Relaxed structures: Pm-3m LaPb3(100) on Fm-3m LaTe(100)

4 cells of LaPb3(100) on 5 of LaTe(100), with [001] along [01-3]; the film is strained by +3.9% and +3.9% in the plane and −4.7% along its normal. The learned potential PET-MAD placed the film on the substrate, for up to three pairs of terminations. DFT then relaxed up to 6 Å on each side of the interface, with the rest of the substrate held and the rest of the film rigid, and the same atoms of each slab alone.

The interface (32 La, 36 Pb and 20 Te atoms), relaxed in r2SCAN+rVV10:
88
Lattice="4.5725 9.1449 0 -9.1449 4.5725 0 0 0 38.4" pbc="T T F"
Te -9.13 4.565 6.771
Te -4.557 4.565 6.771
Te 0.015 4.565 6.771
Te -4.557 9.137 6.771
Te 0.015 9.137 6.771
La -2.271 2.28 7.184
La -6.843 6.853 7.184
La -2.271 6.853 7.184
La 2.302 6.853 7.184
La -2.271 11.425 7.184
La -4.565 4.566 10.104
La 0.008 4.566 10.104
La -4.565 9.139 10.104
La 0.008 9.139 10.104
La -4.565 13.711 10.104
Te -2.278 2.281 10.259
Te -6.85 6.853 10.259
Te -2.278 6.853 10.259
Te 2.295 6.853 10.259
Te -2.278 11.426 10.259
La -2.286 2.282 13.398
La -6.865 6.855 13.397
La -2.289 6.857 13.403
La 2.286 6.86 13.398
La -2.292 11.433 13.397
Te -4.574 4.571 13.525
Te -0.002 4.572 13.525
Te -4.575 9.142 13.524
Te -0.003 9.144 13.525
Te 4.57 9.143 13.534
Te -2.324 2.283 16.549
Te 2.278 6.83 16.549
Te -6.872 6.884 16.548
Te -2.296 6.856 16.54
Te -2.269 11.431 16.547
La -0.053 4.528 17.134
La -4.627 4.613 17.128
La 0.032 9.099 17.134
La -4.538 9.185 17.124
La 4.562 9.142 17.398
Pb 0.655 2.38 19.814
Pb -6.775 3.896 19.811
Pb -2.753 4.599 19.803
Pb -0.043 6.42 19.799
Pb -4.574 7.309 19.802
Pb -1.863 9.128 19.799
Pb 2.173 9.813 19.814
Pb -5.26 11.325 19.811
La -0.017 11.428 22.049
La 2.259 4.57 22.052
La 4.557 9.141 22.239
Pb -1.181 3.409 22.291
Pb -5.752 5.73 22.291
Pb 1.141 7.983 22.293
Pb -3.435 10.3 22.294
La -2.305 6.859 22.361
Pb 1.123 2.284 24.579
Pb -3.449 4.571 24.579
Pb -0.02 5.714 24.579
Pb 3.409 6.857 24.579
Pb -4.593 8 24.579
Pb -1.163 9.143 24.579
Pb 2.266 10.286 24.579
Pb -2.306 12.573 24.579
Pb -1.163 3.428 26.924
La 2.266 4.571 26.924
Pb -5.736 5.714 26.924
La -2.306 6.857 26.924
Pb 1.123 8 26.924
La 4.552 9.143 26.924
Pb -3.449 10.286 26.924
La -0.02 11.429 26.924
Pb 1.123 2.289 29.275
Pb -3.449 4.576 29.275
Pb -0.017 5.722 29.275
Pb 3.409 6.862 29.275
Pb -4.59 8.008 29.275
Pb -1.163 9.148 29.275
Pb 2.269 10.294 29.275
Pb -2.304 12.58 29.275
La 2.262 4.581 31.395
La -2.31 6.867 31.395
La 4.549 9.154 31.395
La -0.024 11.44 31.395
Pb -1.163 3.437 31.658
Pb -5.735 5.723 31.658
Pb 1.123 8.009 31.658
Pb -3.449 10.295 31.658

The strained slab of Pm-3m LaPb3(100) alone (12 La and 36 Pb atoms), relaxed in r2SCAN+rVV10:
48
Lattice="4.5725 9.1449 0 -9.1449 4.5725 0 0 0 25.6" pbc="T T F"
Pb -3.418 4.563 6.912
Pb -0.04 5.726 6.912
Pb -7.954 6.831 6.912
Pb -4.634 7.969 6.911
Pb -1.091 9.115 6.912
Pb 2.227 10.255 6.91
Pb -5.707 11.427 6.914
Pb -2.326 12.584 6.915
Pb -1.158 3.421 9.106
Pb -5.727 5.705 9.12
Pb 1.13 7.991 9.122
Pb -3.444 10.279 9.106
La 2.262 4.577 9.434
La -2.312 6.867 9.435
La 4.548 9.152 9.434
La -0.024 11.436 9.434
Pb 1.126 2.281 11.69
Pb -3.446 4.567 11.69
Pb -0.017 5.71 11.69
Pb 3.413 6.854 11.69
Pb -4.589 7.997 11.69
Pb -1.16 9.14 11.69
Pb 2.269 10.283 11.69
Pb -2.303 12.569 11.69
Pb -1.16 3.424 14.036
La 2.269 4.567 14.036
Pb -5.732 5.71 14.036
La -2.303 6.854 14.036
Pb 1.126 7.997 14.036
La 4.556 9.14 14.036
Pb -3.446 10.283 14.036
La -0.017 11.426 14.036
Pb 1.126 2.286 16.387
Pb -3.446 4.572 16.387
Pb -0.014 5.718 16.387
Pb 3.413 6.858 16.387
Pb -4.587 8.005 16.387
Pb -1.16 9.145 16.387
Pb 2.272 10.291 16.387
Pb -2.301 12.577 16.387
La 2.266 4.578 18.506
La -2.307 6.864 18.506
La 4.552 9.15 18.506
La -0.021 11.436 18.506
Pb -1.16 3.433 18.77
Pb -5.732 5.719 18.77
Pb 1.127 8.006 18.77
Pb -3.446 10.292 18.77

The interface (32 La, 36 Pb and 20 Te atoms), relaxed in r2SCAN+rVV10:
88
Lattice="4.5725 9.1449 0 -9.1449 4.5725 0 0 0 38.4" pbc="T T F"
Te -9.13 4.565 6.768
Te -4.557 4.565 6.768
Te 0.015 4.565 6.768
Te -4.557 9.137 6.768
Te 0.015 9.137 6.768
La -2.271 2.28 7.181
La -6.843 6.853 7.181
La -2.271 6.853 7.181
La 2.302 6.853 7.181
La -2.271 11.425 7.181
La -4.565 4.566 10.101
La 0.008 4.566 10.101
La -4.565 9.139 10.101
La 0.008 9.139 10.101
La -4.565 13.711 10.101
Te -2.278 2.281 10.255
Te -6.85 6.853 10.255
Te -2.278 6.853 10.255
Te 2.295 6.853 10.255
Te -2.278 11.426 10.255
La -2.274 2.28 13.319
Te -9.111 4.563 13.421
Te -4.579 4.573 13.418
Te 0.016 4.585 13.425
Te -4.558 9.141 13.428
Te 0.008 9.119 13.415
La -2.292 6.835 13.465
La -6.862 6.876 13.464
La 2.319 6.869 13.468
La -2.254 11.409 13.469
Te -2.284 2.277 16.388
La -4.665 4.495 16.693
La -9.021 4.663 16.698
La -0.075 4.663 16.706
Te -2.408 6.805 16.709
Te 2.447 6.903 16.716
Te -6.885 7.002 16.707
La 0.094 9.021 16.686
Te -2.215 11.292 16.717
La -4.547 9.147 16.774
Pb -2.178 2.285 19.512
Pb -6.783 4.569 19.643
Pb 0.07 6.863 19.643
La 1.333 3.304 19.933
La -3.231 5.815 19.931
La 3.374 7.892 19.94
La -1.164 10.415 19.939
Pb -4.491 9.144 20.004
Pb 0.042 1.126 22.11
Pb -4.45 3.444 22.113
Pb -1.048 4.531 22.11
Pb 2.305 5.699 22.118
Pb -5.623 6.79 22.114
Pb -2.138 8.008 22.111
Pb 1.206 9.183 22.114
Pb -3.36 11.493 22.114
Pb -2.204 2.284 24.457
La 1.225 3.427 24.457
Pb -6.777 4.57 24.457
La -3.347 5.713 24.457
Pb 0.082 6.857 24.457
La 3.511 8 24.457
Pb -4.491 9.143 24.457
La -1.061 10.286 24.457
Pb 0.082 1.141 26.802
Pb -4.491 3.427 26.802
Pb -1.061 4.57 26.802
Pb 2.368 5.713 26.802
Pb -5.634 6.857 26.802
Pb -2.204 8 26.802
Pb 1.225 9.143 26.802
Pb -3.348 11.429 26.802
La 1.218 3.43 29.066
La -3.354 5.716 29.066
La 3.505 8.002 29.066
La -1.068 10.288 29.066
Pb -2.207 2.28 29.481
Pb -6.779 4.566 29.481
Pb 0.079 6.853 29.481
Pb -4.493 9.139 29.481
Pb 0.099 1.148 31.659
Pb -4.473 3.434 31.659
Pb -1.075 4.556 31.663
Pb 2.385 5.72 31.659
Pb -5.647 6.843 31.663
Pb -2.187 8.007 31.659
Pb 1.211 9.129 31.663
Pb -3.361 11.415 31.663

The strained slab of Pm-3m LaPb3(100) alone (12 La and 36 Pb atoms), relaxed in r2SCAN+rVV10:
48
Lattice="4.5725 9.1449 0 -9.1449 4.5725 0 0 0 25.6" pbc="T T F"
Pb -6.764 4.574 6.848
Pb -4.479 9.147 6.847
Pb -2.193 2.287 6.852
Pb 0.095 6.86 6.851
La 1.247 3.425 7.113
La -3.337 5.723 7.113
La 3.521 7.997 7.113
La -1.061 10.298 7.113
Pb 0.094 1.143 9.21
Pb -4.476 3.43 9.211
Pb -1.049 4.572 9.207
Pb 2.38 5.715 9.214
Pb -5.621 6.858 9.216
Pb -2.19 8.003 9.212
Pb 1.235 9.146 9.208
Pb -3.338 11.433 9.216
Pb -2.192 2.284 11.558
La 1.237 3.428 11.558
Pb -6.764 4.571 11.558
La -3.335 5.714 11.558
Pb 0.094 6.857 11.558
La 3.524 8 11.558
Pb -4.478 9.143 11.558
La -1.049 10.286 11.558
Pb 0.094 1.141 13.904
Pb -4.478 3.428 13.904
Pb -1.049 4.571 13.904
Pb 2.381 5.714 13.904
Pb -5.621 6.857 13.904
Pb -2.192 8 13.904
Pb 1.237 9.143 13.904
Pb -3.335 11.429 13.904
La 1.231 3.43 16.168
La -3.341 5.716 16.168
La 3.517 8.002 16.168
La -1.055 10.289 16.168
Pb -2.194 2.281 16.583
Pb -6.767 4.567 16.583
Pb 0.092 6.853 16.583
Pb -4.481 9.139 16.583
Pb 0.112 1.148 18.76
Pb -4.461 3.434 18.76
Pb -1.062 4.557 18.764
Pb 2.398 5.721 18.76
Pb -5.635 6.843 18.764
Pb -2.175 8.007 18.76
Pb 1.224 9.129 18.764
Pb -3.349 11.415 18.764
